Relaxed structures from a DFT study of SiBr2I adsorbed on Si-terminated Mo3Si(110)

They can include metastable forms and reference structures, such as a clean host or a free molecule. Learned potentials proposed many of the starting structures, and made any amorphous part.

A slab (Br2IMo48Si25), relaxed in rev-vdW-DF2 with the first 32 atoms held:
76
Lattice="11.9807 0 0 -3.9936 11.2955 0 0 0 22.5" pbc="T T F"
Si 5.99 0 6
Si 9.984 1.412 6
Si 1.997 2.824 6
Si 5.99 4.236 6
Si -1.997 5.648 6
Si 1.997 7.06 6
Si 5.99 8.472 6
Si -1.997 9.884 6
Mo 0.499 0.706 6.865
Mo 3.494 0.706 6.865
Mo -0.499 3.53 6.865
Mo 8.486 3.53 6.865
Mo 4.493 6.354 6.865
Mo 7.488 6.354 6.865
Mo 0.499 9.178 6.865
Mo 3.494 9.178 6.865
Mo 7.987 0.706 7.729
Mo 5.99 2.118 7.729
Mo 3.994 3.53 7.729
Mo 1.997 4.942 7.729
Mo 0 6.354 7.729
Mo -1.997 7.766 7.729
Mo 7.987 9.178 7.729
Mo 5.99 10.589 7.729
Mo 1.498 2.118 8.594
Mo 10.483 2.118 8.594
Mo 6.489 4.942 8.594
Mo 9.485 4.942 8.594
Mo 2.496 7.766 8.594
Mo 5.491 7.766 8.594
Mo -1.498 10.589 8.594
Mo 1.498 10.589 8.594
Si 0.002 0.018 9.443
Si 3.995 1.411 9.448
Si 8.002 2.846 9.435
Si -0.002 4.22 9.437
Si 4.011 5.654 9.442
Si 7.974 7.054 9.435
Si 0.004 8.479 9.424
Si 3.993 9.886 9.448
Mo 9.406 0.645 10.327
Mo 6.551 0.793 10.274
Mo 5.456 3.433 10.332
Mo 2.585 3.595 10.325
Mo 1.442 6.262 10.315
Mo -1.435 6.442 10.317
Mo -2.562 9.095 10.316
Mo 6.521 9.284 10.325
Mo 1.994 9.158 11.137
Mo -0.014 10.582 11.145
Mo 2 0.711 11.168
Mo 0.006 2.128 11.162
Mo 9.996 3.546 11.16
Mo 8.001 4.961 11.155
Mo 6 6.367 11.16
Mo 3.996 7.767 11.164
Mo 0.464 4.884 12.114
Mo 3.568 5.019 12.098
Mo 8.443 7.712 12.114
Mo -0.453 7.83 12.097
Mo 7.538 10.688 12.096
Mo 4.428 1.998 12.22
Mo 7.551 2.221 12.187
Mo 4.401 10.479 12.213
Si 6.025 0.035 12.566
Si 9.935 1.356 12.694
Si 2.046 2.907 12.695
Si 5.959 4.19 12.689
Si -1.95 5.715 12.693
Si 1.959 6.995 12.687
Si 6.053 8.547 12.696
Si -2.046 9.826 12.687
Si 7.116 1.863 14.579
Br 4.73 1.761 15.025
I 3.928 10.64 15.156
Br 7.841 3.032 16.374

A slab (Br2IMo48Si25), relaxed in rev-vdW-DF2 with the first 32 atoms held:
76
Lattice="11.9807 0 0 -3.9936 11.2955 0 0 0 22.5" pbc="T T F"
Si 5.99 0 6
Si 9.984 1.412 6
Si 1.997 2.824 6
Si 5.99 4.236 6
Si -1.997 5.648 6
Si 1.997 7.06 6
Si 5.99 8.472 6
Si -1.997 9.884 6
Mo 0.499 0.706 6.865
Mo 3.494 0.706 6.865
Mo -0.499 3.53 6.865
Mo 8.486 3.53 6.865
Mo 4.493 6.354 6.865
Mo 7.488 6.354 6.865
Mo 0.499 9.178 6.865
Mo 3.494 9.178 6.865
Mo 7.987 0.706 7.729
Mo 5.99 2.118 7.729
Mo 3.994 3.53 7.729
Mo 1.997 4.942 7.729
Mo 0 6.354 7.729
Mo -1.997 7.766 7.729
Mo 7.987 9.178 7.729
Mo 5.99 10.589 7.729
Mo 1.498 2.118 8.594
Mo 10.483 2.118 8.594
Mo 6.489 4.942 8.594
Mo 9.485 4.942 8.594
Mo 2.496 7.766 8.594
Mo 5.491 7.766 8.594
Mo -1.498 10.589 8.594
Mo 1.498 10.589 8.594
Si 0.002 0.015 9.435
Si 3.977 1.389 9.432
Si 7.987 2.825 9.448
Si -0.001 4.217 9.443
Si 3.994 5.648 9.448
Si 7.983 7.054 9.424
Si 0.013 8.478 9.435
Si 3.977 9.877 9.443
Mo 9.395 0.641 10.327
Mo 6.524 0.801 10.33
Mo 5.429 3.442 10.269
Mo 2.574 3.594 10.33
Mo 1.466 6.248 10.327
Mo -1.43 6.436 10.316
Mo -2.559 9.089 10.317
Mo 6.544 9.269 10.316
Mo 8.005 4.951 11.14
Mo 5.993 6.373 11.14
Mo 1.984 0.689 11.157
Mo -0.008 2.106 11.161
Mo 9.982 3.526 11.168
Mo 3.99 7.763 11.168
Mo 1.988 9.166 11.161
Mo -0.012 10.572 11.157
Mo 0.452 4.846 12.101
Mo 8.441 7.702 12.098
Mo -0.455 7.819 12.113
Mo 4.418 10.514 12.101
Mo 7.524 10.649 12.113
Mo 4.423 2.02 12.179
Mo 7.547 2.232 12.216
Mo 3.582 5.036 12.215
Si 5.965 4.201 12.552
Si 6.022 0.053 12.692
Si 9.93 1.331 12.699
Si 2.035 2.871 12.692
Si -1.948 5.706 12.687
Si 1.938 6.982 12.699
Si 6.028 8.538 12.687
Si -2.044 9.817 12.693
Si 4.763 2.498 14.561
Br 7.156 2.572 15.042
Br 4.034 4.78 15.041
I 3.892 1.27 16.546

A slab (Br2IMo48Si25), relaxed in rev-vdW-DF2 with the first 32 atoms held:
76
Lattice="11.9807 0 0 -3.9936 11.2955 0 0 0 22.5" pbc="T T F"
Si 5.99 0 6
Si 9.984 1.412 6
Si 1.997 2.824 6
Si 5.99 4.236 6
Si -1.997 5.648 6
Si 1.997 7.06 6
Si 5.99 8.472 6
Si -1.997 9.884 6
Mo 0.499 0.706 6.865
Mo 3.494 0.706 6.865
Mo -0.499 3.53 6.865
Mo 8.486 3.53 6.865
Mo 4.493 6.354 6.865
Mo 7.488 6.354 6.865
Mo 0.499 9.178 6.865
Mo 3.494 9.178 6.865
Mo 7.987 0.706 7.729
Mo 5.99 2.118 7.729
Mo 3.994 3.53 7.729
Mo 1.997 4.942 7.729
Mo 0 6.354 7.729
Mo -1.997 7.766 7.729
Mo 7.987 9.178 7.729
Mo 5.99 10.589 7.729
Mo 1.498 2.118 8.594
Mo 10.483 2.118 8.594
Mo 6.489 4.942 8.594
Mo 9.485 4.942 8.594
Mo 2.496 7.766 8.594
Mo 5.491 7.766 8.594
Mo -1.498 10.589 8.594
Mo 1.498 10.589 8.594
Si 0.016 0.021 9.434
Si 3.993 1.398 9.435
Si 8.004 2.831 9.443
Si -0.014 4.228 9.436
Si 3.999 5.654 9.424
Si 7.986 7.061 9.448
Si 0 8.49 9.442
Si 3.996 9.883 9.447
Mo 9.453 0.611 10.327
Mo 6.58 0.771 10.325
Mo 5.436 3.439 10.316
Mo 2.559 3.619 10.316
Mo 1.43 6.271 10.315
Mo -1.466 6.459 10.325
Mo -2.575 9.112 10.332
Mo 6.551 9.265 10.274
Mo 5.988 6.338 11.145
Mo 3.977 7.756 11.137
Mo 2.01 0.725 11.155
Mo 0.011 2.135 11.16
Mo 9.991 3.538 11.162
Mo 7.991 4.946 11.167
Mo 1.997 9.18 11.164
Mo 0.009 10.603 11.16
Mo 4.457 2.059 12.114
Mo 7.564 2.198 12.096
Mo 0.457 4.889 12.114
Mo 3.54 5.006 12.097
Mo -0.451 7.861 12.098
Mo 8.396 7.664 12.219
Mo 4.418 10.465 12.212
Mo 7.565 10.683 12.188
Si 6.012 8.515 12.566
Si 6.041 0.084 12.696
Si 9.948 1.346 12.694
Si 2.045 2.891 12.693
Si 5.953 4.17 12.687
Si -1.935 5.721 12.695
Si 1.949 7.002 12.687
Si -2.029 9.839 12.689
Si 7.368 10.155 14.58
Br 8.072 7.872 15.028
I 4.729 10.069 15.153
Br -3.755 11.231 16.376

A slab (Br2IMo48Si25), relaxed in rev-vdW-DF2 with the first 32 atoms held:
76
Lattice="11.9807 0 0 -3.9936 11.2955 0 0 0 22.5" pbc="T T F"
Si 5.99 0 6
Si 9.984 1.412 6
Si 1.997 2.824 6
Si 5.99 4.236 6
Si -1.997 5.648 6
Si 1.997 7.06 6
Si 5.99 8.472 6
Si -1.997 9.884 6
Mo 0.499 0.706 6.865
Mo 3.494 0.706 6.865
Mo -0.499 3.53 6.865
Mo 8.486 3.53 6.865
Mo 4.493 6.354 6.865
Mo 7.488 6.354 6.865
Mo 0.499 9.178 6.865
Mo 3.494 9.178 6.865
Mo 7.987 0.706 7.729
Mo 5.99 2.118 7.729
Mo 3.994 3.53 7.729
Mo 1.997 4.942 7.729
Mo 0 6.354 7.729
Mo -1.997 7.766 7.729
Mo 7.987 9.178 7.729
Mo 5.99 10.589 7.729
Mo 1.498 2.118 8.594
Mo 10.483 2.118 8.594
Mo 6.489 4.942 8.594
Mo 9.485 4.942 8.594
Mo 2.496 7.766 8.594
Mo 5.491 7.766 8.594
Mo -1.498 10.589 8.594
Mo 1.498 10.589 8.594
Si 0.015 0.01 9.441
Si 3.978 1.402 9.443
Si 7.993 2.833 9.43
Si -0.009 4.227 9.438
Si 3.998 5.657 9.439
Si 7.986 7.045 9.441
Si 0.003 8.477 9.447
Si 3.984 9.874 9.433
Mo 9.424 0.618 10.319
Mo 6.545 0.79 10.319
Mo 5.425 3.444 10.317
Mo 2.528 3.624 10.319
Mo 1.423 6.287 10.296
Mo -1.42 6.426 10.323
Mo -2.528 9.078 10.322
Mo 6.556 9.264 10.313
Mo 9.979 3.518 11.147
Mo 7.98 4.928 11.15
Mo 4.004 7.776 11.147
Mo 1.996 0.711 11.168
Mo -0.007 2.113 11.166
Mo 5.993 6.352 11.156
Mo 1.993 9.18 11.163
Mo 0 10.592 11.172
Mo 4.436 2.063 12.114
Mo 7.531 2.178 12.106
Mo 3.554 5.014 12.088
Mo 8.436 7.675 12.091
Mo 4.448 10.525 12.101
Mo 7.527 10.643 12.116
Mo 0.408 4.857 12.211
Mo -0.415 7.871 12.214
Si 1.988 6.974 12.633
Si 6.031 0.066 12.691
Si 9.939 1.354 12.695
Si 2.029 2.906 12.707
Si 5.947 4.169 12.688
Si -1.987 5.686 12.676
Si 6.04 8.531 12.684
Si -2.061 9.821 12.689
Si 0.316 5.352 14.65
Br -0.232 7.72 14.964
I 10.394 4.322 15.962
Br 2.114 5.203 16.044

A slab (Br2IMo48Si25), relaxed in rev-vdW-DF2 with the first 32 atoms held:
76
Lattice="11.9807 0 0 -3.9936 11.2955 0 0 0 22.5" pbc="T T F"
Si 5.99 0 6
Si 9.984 1.412 6
Si 1.997 2.824 6
Si 5.99 4.236 6
Si -1.997 5.648 6
Si 1.997 7.06 6
Si 5.99 8.472 6
Si -1.997 9.884 6
Mo 0.499 0.706 6.865
Mo 3.494 0.706 6.865
Mo -0.499 3.53 6.865
Mo 8.486 3.53 6.865
Mo 4.493 6.354 6.865
Mo 7.488 6.354 6.865
Mo 0.499 9.178 6.865
Mo 3.494 9.178 6.865
Mo 7.987 0.706 7.729
Mo 5.99 2.118 7.729
Mo 3.994 3.53 7.729
Mo 1.997 4.942 7.729
Mo 0 6.354 7.729
Mo -1.997 7.766 7.729
Mo 7.987 9.178 7.729
Mo 5.99 10.589 7.729
Mo 1.498 2.118 8.594
Mo 10.483 2.118 8.594
Mo 6.489 4.942 8.594
Mo 9.485 4.942 8.594
Mo 2.496 7.766 8.594
Mo 5.491 7.766 8.594
Mo -1.498 10.589 8.594
Mo 1.498 10.589 8.594
Si 0.015 0.01 9.441
Si 3.978 1.402 9.443
Si 7.993 2.833 9.431
Si -0.009 4.227 9.438
Si 3.998 5.657 9.439
Si 7.987 7.045 9.441
Si 0.003 8.477 9.447
Si 3.984 9.874 9.433
Mo 9.424 0.618 10.319
Mo 6.545 0.79 10.319
Mo 5.425 3.444 10.317
Mo 2.528 3.624 10.319
Mo 1.422 6.288 10.295
Mo -1.419 6.426 10.324
Mo -2.528 9.078 10.322
Mo 6.556 9.263 10.313
Mo 9.979 3.518 11.147
Mo 4.004 7.776 11.146
Mo 1.995 0.711 11.168
Mo -0.007 2.113 11.165
Mo 7.98 4.928 11.15
Mo 5.992 6.352 11.156
Mo 1.993 9.18 11.163
Mo -0.001 10.591 11.172
Mo 4.436 2.063 12.114
Mo 7.531 2.178 12.106
Mo 3.554 5.014 12.088
Mo 8.435 7.675 12.09
Mo 4.448 10.525 12.101
Mo 7.526 10.643 12.116
Mo 0.408 4.857 12.212
Mo -0.414 7.872 12.216
Si 1.988 6.974 12.632
Si 6.031 0.067 12.691
Si 9.94 1.354 12.695
Si 2.029 2.905 12.707
Si 5.947 4.168 12.688
Si -1.986 5.687 12.676
Si 6.039 8.531 12.684
Si -2.061 9.821 12.689
Si 0.329 5.349 14.651
Br -0.236 7.718 14.964
I 10.439 4.294 15.981
Br 2.151 5.23 16.019
